Relaxed point defects in GeS2 (I-42d)

Each is one defect in a periodic cell, named by the atoms that it adds and removes. Nearby atoms may have rearranged, and its site needn't be the most stable one. Unless it was free, the lattice is the bulk crystal's, which may come from another functional.

One S vacancy (Ge16S31, charge +2), loosely relaxed in r2SCAN+rVV10:
47
Lattice="-11.0946 0 0 0 -11.0946 0 -5.5473 -5.5473 9.0881" pbc="T T T"
Ge -11.071 -5.624 0.133
Ge -5.532 -5.591 0.057
S -1.369 -1.468 0.84
S -4.196 -9.71 1.14
S -9.724 -4.171 1.125
S -4.204 -4.165 1.127
S -6.857 -1.348 1.058
S -6.861 -6.977 1.204
S -1.352 -6.894 1.398
Ge -11.082 -2.716 2.108
Ge -5.529 -2.739 2.201
Ge -5.54 -8.373 2.306
S -9.76 -12.396 3.215
S -4.166 -12.476 3.339
Ge -11.476 -7.578 3.255
S -9.357 -7.044 3.337
S -12.483 -3.981 3.303
S -6.973 -4.011 3.328
S -6.851 -9.73 3.517
S -4.153 -7.117 3.515
S -12.321 -9.605 3.577
Ge -8.387 -13.735 4.374
Ge -2.778 -13.785 4.46
Ge -2.906 -8.567 4.64
Ge -8.21 -8.453 4.695
S -12.521 -7.055 5.538
S -4.079 -4.174 5.53
S -9.757 -4.029 5.488
S -7.045 -12.499 5.641
S -12.58 -12.473 5.699
S -9.622 -9.694 5.829
S -6.972 -6.806 5.827
S -4.2 -9.836 5.861
Ge -13.758 -5.411 6.665
Ge -8.458 -5.286 6.714
Ge -8.331 -11.192 6.891
Ge -13.924 -11.232 6.965
S -6.795 -15.345 7.797
S -12.401 -15.226 7.847
S -9.708 -6.743 7.828
S -9.716 -12.502 8.014
S -12.511 -9.859 8.009
S -6.93 -9.903 8.036
S -15.29 -12.583 8.113
S -14.903 -6.795 8.052
Ge -5.936 -6.28 8.091
Ge -11.084 -16.584 9.05

One S vacancy (Ge16S31, charge -2), relaxed in r2SCAN+rVV10:
47
Lattice="-11.0946 0 0 0 -11.0946 0 -5.5473 -5.5473 9.0881" pbc="T T T"
Ge -0.066 -5.524 0.035
Ge -10.741 -11.018 0.226
S -1.276 -1.456 1.025
S -4.296 -9.712 1.131
S -6.889 -6.926 1.111
S -9.782 -4.153 1.134
S -4.233 -4.175 1.147
S -6.884 -1.416 1.141
S -1.326 -6.807 1.252
Ge -10.826 -8.386 1.988
Ge -11.141 -2.768 2.24
Ge -5.607 -8.33 2.285
Ge -5.548 -2.778 2.286
S -12.432 -9.62 3.251
S -4.131 -12.555 3.39
S -9.737 -12.544 3.412
S -7.087 -9.589 3.362
S -4.199 -7.053 3.429
S -6.942 -4.086 3.426
S -9.787 -6.879 3.53
S -12.447 -4.111 3.463
Ge -13.786 -8.401 4.436
Ge -8.349 -13.853 4.558
Ge -8.396 -8.18 4.554
Ge -13.862 -2.801 4.556
S -4.07 -9.741 5.626
S -12.525 -6.935 5.556
S -12.561 -12.498 5.715
S -7.013 -12.466 5.671
S -9.657 -9.696 5.659
S -9.607 -4.172 5.728
S -4.091 -4.182 5.676
S -6.99 -6.965 5.775
Ge -13.907 -11.115 6.822
Ge -8.321 -11.049 6.8
Ge -13.924 -5.706 6.768
Ge -8.219 -5.482 6.918
S -15.339 -7.007 7.749
S -12.504 -9.777 7.946
S -6.912 -9.729 7.892
S -9.724 -6.83 7.935
S -12.625 -15.401 7.979
S -15.302 -12.414 7.976
S -9.684 -12.395 7.958
S -6.86 -15.338 8.078
Ge -11.102 -11.09 9.074
Ge -11.141 -5.555 9.065

One S vacancy (Ge16S31, charge +1, atomic moments summing to 0.6 μB), loosely relaxed in r2SCAN+rVV10:
47
Lattice="-11.0946 0 0 0 -11.0946 0 -5.5473 -5.5473 9.0881" pbc="T T T"
Ge -5.505 -5.565 0.03
Ge -11.116 -5.588 0.051
S -4.166 -9.716 1.147
S -4.185 -4.165 1.144
S -9.806 -4.143 1.113
S -6.836 -1.365 1.106
S -1.375 -1.328 1.1
S -6.818 -6.971 1.161
S -1.321 -7.01 1.17
Ge -5.517 -2.758 2.241
Ge -11.139 -2.738 2.203
Ge -5.502 -8.356 2.299
Ge -11.518 -7.495 3.165
S -9.339 -7.052 3.179
S -9.745 -12.446 3.266
S -4.15 -12.521 3.4
S -12.473 -4.064 3.398
S -6.958 -4.048 3.355
S -6.833 -9.714 3.478
S -12.376 -9.556 3.48
S -4.153 -7.072 3.51
Ge -8.363 -13.77 4.412
Ge -2.782 -13.851 4.532
Ge -2.857 -8.491 4.639
Ge -8.237 -8.4 4.582
S -9.734 -4.066 5.516
S -7.03 -12.491 5.647
S -12.515 -6.967 5.569
S -4.089 -4.186 5.643
S -12.559 -12.491 5.698
S -9.64 -9.681 5.71
S -4.153 -9.81 5.816
S -7.006 -6.861 5.779
Ge -8.443 -5.358 6.718
Ge -8.334 -11.118 6.818
Ge -13.782 -5.47 6.776
Ge -13.881 -11.19 6.925
S -9.739 -6.77 7.848
S -6.832 -15.42 7.865
S -12.447 -15.228 7.947
S -9.697 -12.448 7.954
S -12.487 -9.82 8.001
S -6.928 -9.819 7.951
S -14.946 -6.902 8.042
S -15.266 -12.511 8.066
Ge -6 -6.384 8.208
Ge -11.081 -16.586 9.08

One Ge vacancy (Ge15S32, charge -4), relaxed in r2SCAN+rVV10:
47
Lattice="-11.0946 0 0 0 -11.0946 0 -5.5473 -5.5473 9.0881" pbc="T T T"
Ge -11.105 -5.552 0.041
S -9.789 -9.686 1.028
S -1.381 -1.462 1.01
S -6.879 -6.96 1.103
S -4.219 -4.154 1.117
S -6.854 -1.383 1.133
S -4.234 -9.737 1.168
S -1.288 -6.907 1.212
S -9.827 -4.194 1.205
Ge -10.934 -8.402 2.173
Ge -11.274 -2.689 2.158
Ge -5.567 -8.351 2.277
Ge -5.529 -2.749 2.277
S -9.7 -12.545 3.281
S -12.485 -9.634 3.328
S -4.13 -12.58 3.445
S -6.982 -9.621 3.422
S -4.189 -7.017 3.401
S -6.909 -4.083 3.396
S -9.772 -6.975 3.529
S -12.395 -4.113 3.547
Ge -13.795 -8.314 4.499
Ge -8.413 -2.781 4.473
Ge -8.326 -8.241 4.587
Ge -13.864 -2.863 4.595
S -12.532 -6.858 5.545
S -9.659 -4.235 5.547
S -7.041 -12.527 5.637
S -12.573 -12.452 5.684
S -9.63 -9.738 5.673
S -4.079 -9.67 5.655
S -6.998 -6.952 5.77
S -4.085 -4.159 5.791
Ge -13.904 -11.076 6.81
Ge -8.301 -11.119 6.798
Ge -13.936 -5.704 6.93
Ge -8.219 -5.368 6.907
S -12.427 -15.354 7.87
S -15.272 -12.412 7.937
S -6.923 -9.79 7.922
S -9.714 -6.824 7.871
S -6.93 -15.303 8.031
S -9.689 -12.429 7.976
S -12.499 -9.764 7.971
S -15.169 -6.885 8.094
Ge -11.081 -5.553 9.034
Ge -11.096 -11.096 9.084

One Ge vacancy (Ge15S32, charge -3, atomic moments summing to 0.6 μB), relaxed in r2SCAN+rVV10:
47
Lattice="-11.0946 0 0 0 -11.0946 0 -5.5473 -5.5473 9.0881" pbc="T T T"
Ge -0.011 -5.552 0.016
S -9.834 -9.708 0.94
S -1.335 -1.424 0.992
S -6.875 -6.945 1.116
S -4.213 -4.163 1.119
S -6.851 -1.387 1.141
S -4.23 -9.725 1.177
S -1.318 -6.906 1.174
S -9.819 -4.197 1.182
Ge -11.023 -8.427 2.131
Ge -11.236 -2.694 2.147
Ge -5.569 -8.339 2.282
Ge -5.519 -2.756 2.274
S -9.692 -12.566 3.306
S -12.509 -9.649 3.342
S -4.11 -12.57 3.417
S -6.995 -9.626 3.405
S -9.791 -7.031 3.445
S -4.186 -7.008 3.411
S -6.895 -4.09 3.4
S -12.393 -4.105 3.514
Ge -13.809 -8.303 4.516
Ge -8.383 -2.796 4.49
Ge -8.347 -8.266 4.571
Ge -13.848 -2.84 4.577
S -12.545 -6.865 5.608
S -9.617 -4.256 5.591
S -7.028 -12.538 5.661
S -12.562 -12.45 5.682
S -9.641 -9.746 5.669
S -4.08 -9.653 5.682
S -7.007 -6.966 5.747
S -4.079 -4.145 5.767
Ge -13.891 -11.072 6.813
Ge -8.307 -11.122 6.799
Ge -13.934 -5.643 6.943
Ge -8.205 -5.428 6.937
S -12.422 -15.333 7.9
S -15.265 -12.413 7.931
S -6.929 -9.785 7.916
S -9.709 -6.835 7.908
S -9.699 -12.434 7.965
S -12.488 -9.759 7.968
S -6.926 -15.297 8.073
S -15.202 -6.806 8.149
Ge -11.093 -11.095 9.081
Ge -11.079 -5.547 9.063

One interstitial S atom (Ge16S33, charge -2), loosely relaxed in r2SCAN+rVV10:
49
Lattice="-11.0946 0 0 0 -11.0946 0 -5.5473 -5.5473 9.0881" pbc="T T T"
Ge -5.563 -5.598 0.006
Ge -5.55 -11.154 0.12
Ge -11.173 -5.59 0.448
S -9.687 -3.002 0.681
S -1.562 -1.124 0.91
S -9.922 -9.815 1.045
S -1.613 -7.352 0.983
S -4.209 -4.21 1.089
S -4.251 -9.7 1.2
S -6.88 -6.953 1.206
S -6.82 -1.522 1.238
S -8.561 -3.995 2.08
Ge -11.212 -2.293 2.119
Ge -11.334 -8.49 2.204
Ge -5.599 -8.349 2.359
Ge -5.442 -2.879 2.405
S -12.372 -3.966 3.063
S -3.984 -12.523 3.305
S -9.89 -7.132 3.261
S -7.04 -9.694 3.403
S -4.199 -7.07 3.535
S -10.039 -12.305 3.633
S -12.532 -9.805 3.564
S -6.424 -4.088 3.954
Ge -8.501 -2.853 4.142
Ge -13.667 -2.731 4.429
Ge -8.526 -8.394 4.486
Ge -13.918 -8.443 4.638
S -7.224 -12.524 5.462
S -9.823 -4.166 5.47
S -7.213 -6.956 5.557
S -3.852 -4.118 5.573
S -12.525 -12.466 5.746
S -12.535 -7.043 5.734
S -4.17 -9.769 5.798
S -9.77 -9.704 5.764
Ge -8.505 -5.484 6.636
Ge -8.346 -11.126 6.785
Ge -13.799 -5.551 6.782
Ge -14.011 -11.259 6.936
S -15.621 -6.669 7.44
S -7.122 -15.168 7.657
S -9.774 -12.466 7.912
S -9.769 -6.832 7.906
S -12.554 -9.88 7.961
S -6.949 -9.917 7.953
S -12.554 -15.394 8.128
S -15.363 -12.512 8.06
Ge -5.743 -5.381 8.807

One interstitial S atom (Ge16S33, charge -1, atomic moments summing to 0.7 μB), loosely relaxed in r2SCAN+rVV10:
49
Lattice="-11.0946 0 0 0 -11.0946 0 -5.5473 -5.5473 9.0881" pbc="T T T"
Ge -5.582 -5.555 0.005
Ge -5.55 -11.124 0.103
Ge -0.171 -5.67 0.182
S -9.886 -3.517 0.759
S -1.514 -1.23 0.911
S -1.641 -7.279 1.011
S -9.915 -9.755 1.066
S -4.216 -4.184 1.097
S -4.235 -9.695 1.196
S -6.886 -6.951 1.166
S -6.847 -1.478 1.213
S -8.449 -4.095 2.137
Ge -11.321 -8.443 2.215
Ge -11.255 -2.427 2.18
Ge -5.59 -8.328 2.326
Ge -5.454 -2.816 2.367
S -12.452 -4 3.212
S -4.006 -12.491 3.318
S -9.892 -7.063 3.25
S -7.041 -9.655 3.378
S -9.962 -12.359 3.508
S -12.561 -9.759 3.522
S -4.224 -7.031 3.52
S -6.425 -4.051 3.922
Ge -8.49 -2.882 4.194
Ge -13.764 -13.816 4.498
Ge -8.498 -8.335 4.455
Ge -2.831 -8.385 4.617
S -7.222 -12.516 5.477
S -9.798 -4.156 5.538
S -7.174 -6.934 5.564
S -12.535 -12.464 5.747
S -9.78 -9.667 5.687
S -12.529 -6.991 5.688
S -3.939 -4.115 5.657
S -4.173 -9.739 5.761
Ge -8.406 -11.117 6.719
Ge -8.47 -5.499 6.678
Ge -13.781 -5.527 6.797
Ge -13.976 -11.179 6.889
S -7.032 -15.233 7.698
S -15.401 -6.761 7.692
S -9.798 -12.424 7.897
S -6.993 -9.884 7.901
S -9.756 -6.832 7.931
S -15.337 -12.491 7.999
S -12.569 -9.815 7.973
S -12.503 -15.344 8.082
Ge -5.673 -5.448 8.871

One interstitial Ge atom (Ge17S32, charge +4), relaxed in r2SCAN+rVV10:
49
Lattice="-11.0946 0 0 0 -11.0946 0 -5.5473 -5.5473 9.0881" pbc="T T T"
Ge -5.615 -11.058 0.126
Ge -11.019 -5.581 0.127
S -4.185 -9.736 1.147
S -1.358 -6.907 1.139
S -9.753 -4.079 1.125
S -6.877 -1.476 1.115
S -9.822 -9.792 1.187
S -6.823 -6.858 1.165
S -4.154 -4.153 1.223
S -1.386 -1.415 1.227
Ge -11.125 -8.316 2.281
Ge -5.515 -8.315 2.273
Ge -11.082 -2.908 2.44
Ge -5.546 -2.646 2.432
S -6.941 -9.661 3.33
S -9.702 -6.966 3.339
S -9.754 -12.546 3.443
S -12.488 -9.648 3.408
S -4.141 -6.98 3.392
S -6.882 -4.095 3.433
S -4.084 -12.472 3.466
S -12.544 -4.176 3.473
Ge -8.32 -8.315 4.432
Ge -2.782 -8.32 4.545
Ge -8.312 -2.771 4.54
Ge -13.864 -13.87 4.645
S -6.993 -12.431 5.643
S -9.713 -9.639 5.609
S -6.926 -7.004 5.618
S -9.638 -4.204 5.64
S -12.522 -12.488 5.744
S -4.116 -9.712 5.675
S -12.547 -6.961 5.705
S -4.119 -4.156 5.741
Ge -8.444 -11.098 6.646
Ge -8.19 -5.534 6.649
Ge -13.87 -11.067 6.806
Ge -13.873 -5.574 6.813
S -12.401 -15.356 7.905
S -15.324 -12.383 7.915
S -12.449 -9.732 7.93
S -6.94 -9.702 7.855
S -15.282 -6.904 7.95
S -9.688 -6.929 7.857
S -7.015 -15.298 7.963
S -9.611 -12.432 7.963
Ge -11.123 -11.163 8.947
Ge -5.521 -5.476 8.963
Ge -8.319 -8.326 9.082

One interstitial Ge atom (Ge17S32, charge +2), relaxed in r2SCAN+rVV10:
49
Lattice="-11.0946 0 0 0 -11.0946 0 -5.5473 -5.5473 9.0881" pbc="T T T"
Ge -10.996 -5.505 0.034
Ge -5.644 -0.037 0.022
Ge -2.768 -2.792 0.733
S -7.04 -7.137 1.048
S -4.303 -9.781 1.148
S -9.595 -9.517 1.072
S -9.624 -4.079 1.07
S -7.021 -1.463 1.054
S -1.242 -6.866 1.153
S -4.589 -4.48 1.318
S -0.968 -1.065 1.32
Ge -5.629 -8.375 2.272
Ge -11.007 -8.264 2.279
Ge -5.777 -2.815 2.293
Ge -10.862 -2.712 2.302
S -4.126 -12.613 3.105
S -12.504 -4.018 3.115
S -12.442 -9.619 3.315
S -4.204 -7.017 3.319
S -6.958 -9.687 3.483
S -9.672 -6.948 3.482
S -9.625 -12.517 3.584
S -6.978 -4.126 3.578
Ge -2.775 -8.318 4.429
Ge -2.773 -2.772 4.421
Ge -8.32 -8.32 4.59
Ge -8.314 -13.878 4.739
S -12.564 -12.477 5.545
S -4.122 -9.705 5.546
S -12.523 -6.934 5.548
S -4.077 -4.163 5.539
S -9.681 -9.677 5.742
S -6.977 -12.454 5.808
S -6.958 -6.981 5.757
S -9.652 -4.203 5.817
Ge -13.917 -11.093 6.673
Ge -13.825 -5.549 6.671
Ge -8.39 -11.085 6.862
Ge -8.242 -5.559 6.871
S -12.491 -9.834 7.829
S -15.247 -6.812 7.831
S -12.454 -15.352 7.86
S -15.288 -12.382 7.866
S -6.927 -15.25 7.993
S -9.684 -12.481 8.004
S -6.936 -9.72 7.995
S -9.71 -6.919 7.99
Ge -16.419 -16.431 8.984
Ge -11.311 -11.307 8.972

One interstitial Ge atom (Ge17S32, charge +3, atomic moments summing to 0.7 μB), loosely relaxed in r2SCAN+rVV10:
49
Lattice="-11.0946 0 0 0 -11.0946 0 -5.5473 -5.5473 9.0881" pbc="T T T"
Ge -5.639 -11.123 0.06
Ge -11.004 -5.518 0.07
Ge -2.766 -2.791 0.698
S -4.277 -9.756 1.133
S -9.662 -9.633 1.106
S -6.984 -7.012 1.098
S -1.271 -6.895 1.13
S -9.611 -4.105 1.096
S -7.026 -1.453 1.08
S -4.518 -4.39 1.312
S -1.028 -1.173 1.298
Ge -5.601 -8.352 2.264
Ge -11.04 -8.286 2.269
Ge -10.865 -2.778 2.333
Ge -5.77 -2.762 2.335
S -4.073 -12.592 3.087
S -12.577 -4.036 3.071
S -12.448 -9.63 3.342
S -4.188 -7.007 3.336
S -6.955 -9.673 3.431
S -9.671 -6.965 3.422
S -9.652 -12.531 3.57
S -6.971 -4.109 3.575
Ge -8.321 -8.32 4.547
Ge -2.773 -8.318 4.45
Ge -2.773 -2.769 4.453
Ge -8.316 -13.87 4.744
S -12.546 -12.492 5.566
S -4.118 -9.715 5.562
S -12.522 -6.927 5.567
S -4.083 -4.156 5.557
S -9.691 -9.669 5.703
S -6.957 -6.987 5.722
S -6.974 -12.43 5.794
S -9.66 -4.219 5.792
Ge -13.9 -11.091 6.683
Ge -13.829 -5.547 6.69
Ge -8.399 -11.055 6.827
Ge -8.242 -5.581 6.837
S -12.478 -9.806 7.826
S -15.249 -6.833 7.831
S -12.435 -15.365 7.873
S -15.296 -12.362 7.877
S -6.965 -15.269 7.989
S -9.656 -12.457 7.996
S -6.969 -9.683 8.047
S -9.672 -6.952 8.048
Ge -16.474 -16.473 8.945
Ge -11.262 -11.263 8.942

One interstitial Ge atom (Ge17S32, charge +1, atomic moments summing to 0.7 μB), loosely relaxed in r2SCAN+rVV10:
49
Lattice="-11.0946 0 0 0 -11.0946 0 -5.5473 -5.5473 9.0881" pbc="T T T"
Ge -11.033 -5.509 0.049
Ge -5.674 -11.116 0.283
Ge -2.827 -2.731 0.679
S -9.64 -4.067 1.045
S -7.242 -1.746 1.031
S -9.595 -9.525 1.089
S -4.141 -9.516 1.065
S -7.004 -7.075 1.069
S -1.284 -6.903 1.126
S -4.589 -4.471 1.286
S -0.975 -1.073 1.324
Ge -5.521 -8.301 2.246
Ge -11.025 -8.263 2.269
Ge -5.893 -2.889 2.273
Ge -10.888 -2.732 2.311
S -4.196 -12.658 3.046
S -12.492 -4.049 3.162
S -6.894 -9.654 3.396
S -12.436 -9.594 3.361
S -9.655 -6.951 3.438
S -4.203 -6.937 3.425
S -9.653 -12.567 3.621
S -6.963 -4.21 3.667
Ge -2.804 -2.773 4.386
Ge -8.275 -8.321 4.529
Ge -2.767 -8.276 4.461
Ge -8.327 -13.939 4.752
S -12.601 -12.461 5.492
S -4.125 -9.682 5.55
S -12.507 -6.923 5.598
S -4.061 -4.16 5.559
S -9.649 -9.668 5.67
S -6.933 -6.999 5.72
S -6.988 -12.474 5.777
S -9.65 -4.238 5.87
Ge -13.932 -11.095 6.656
Ge -13.774 -5.495 6.727
Ge -8.38 -11.074 6.814
Ge -8.233 -5.619 6.894
S -12.485 -9.838 7.774
S -15.23 -6.791 7.826
S -12.407 -15.344 7.912
S -9.686 -12.467 7.94
S -15.293 -12.361 7.883
S -6.899 -15.279 7.967
S -6.941 -9.734 7.965
S -9.677 -6.901 8.066
Ge -11.295 -11.288 8.937
Ge -16.414 -16.444 9

Ge in place of one S atom (Ge17S31, charge -2), loosely relaxed in r2SCAN+rVV10:
48
Lattice="-11.0946 0 0 0 -11.0946 0 -5.5473 -5.5473 9.0881" pbc="T T T"
Ge -11.016 -11.005 0.016
Ge -5.516 -5.545 0.016
Ge -11.115 -5.7 0.151
S -1.368 -1.468 0.887
Ge -9.372 -9.655 1.091
S -4.268 -9.72 1.109
S -6.874 -1.381 1.099
S -6.857 -6.928 1.151
S -9.798 -4.181 1.152
S -4.179 -4.174 1.166
S -1.4 -6.863 1.398
Ge -11.11 -2.648 2.146
Ge -5.528 -2.752 2.239
Ge -11.047 -8.419 2.264
Ge -5.565 -8.337 2.291
S -9.657 -12.343 3.14
S -4.146 -12.5 3.361
S -4.185 -7.032 3.419
S -12.402 -3.96 3.417
S -6.936 -4.04 3.359
S -12.52 -9.678 3.456
S -6.912 -9.632 3.497
S -9.791 -6.999 3.574
Ge -8.417 -2.7 4.421
Ge -13.855 -13.801 4.538
Ge -2.82 -8.4 4.569
Ge -8.34 -8.285 4.598
S -7.017 -12.508 5.624
S -12.575 -6.939 5.599
S -9.672 -4.125 5.602
S -4.092 -4.145 5.591
S -9.609 -9.743 5.736
S -4.162 -9.722 5.749
S -7.011 -6.939 5.747
S -12.604 -12.453 5.762
Ge -13.905 -5.579 6.742
Ge -8.283 -11.148 6.831
Ge -8.351 -5.478 6.8
Ge -13.99 -11.132 6.976
S -12.46 -15.336 7.823
S -15.327 -6.876 7.784
S -6.948 -15.302 7.929
S -9.769 -6.877 7.882
S -9.679 -12.448 7.994
S -6.841 -9.906 7.971
S -12.438 -9.779 7.969
S -15.205 -12.647 8.255
Ge -11.119 -5.554 9.021

Ge in place of one S atom (Ge17S31, charge -1, atomic moments summing to 0.5 μB), relaxed in r2SCAN+rVV10:
48
Lattice="-11.0946 0 0 0 -11.0946 0 -5.5473 -5.5473 9.0881" pbc="T T T"
Ge -10.952 -11.038 0.007
Ge -11.123 -5.565 0.049
Ge -5.573 -5.562 0.009
S -1.294 -1.415 1.006
S -4.287 -9.714 1.137
S -6.905 -6.952 1.143
S -9.772 -4.159 1.134
S -6.909 -1.381 1.121
Ge -9.23 -9.757 1.176
S -1.311 -6.892 1.246
S -4.258 -4.173 1.154
Ge -10.966 -8.377 2.222
Ge -11.112 -2.736 2.213
Ge -5.583 -8.324 2.305
Ge -5.576 -2.759 2.269
S -12.491 -9.666 3.346
S -9.717 -12.507 3.369
S -4.163 -12.527 3.373
S -4.176 -7.023 3.42
S -12.463 -4.063 3.397
S -6.96 -4.078 3.409
S -6.941 -9.602 3.523
S -9.791 -6.939 3.569
Ge -8.359 -13.843 4.538
Ge -2.754 -8.384 4.497
Ge -2.778 -2.762 4.518
Ge -8.37 -8.243 4.614
S -12.536 -6.949 5.586
S -4.1 -4.164 5.625
S -12.563 -12.486 5.69
S -7.02 -12.483 5.686
S -9.661 -9.718 5.707
S -4.103 -9.731 5.681
S -9.668 -4.139 5.679
S -7.01 -6.934 5.771
Ge -13.905 -5.631 6.728
Ge -13.896 -11.114 6.832
Ge -8.331 -11.093 6.837
Ge -8.31 -5.48 6.857
S -15.344 -6.936 7.746
S -12.508 -15.363 7.851
S -6.92 -9.783 7.948
S -9.729 -6.844 7.942
S -6.93 -15.293 7.989
S -15.27 -12.442 7.991
S -9.706 -12.427 7.986
S -12.498 -9.782 7.961
Ge -11.136 -5.546 9.056
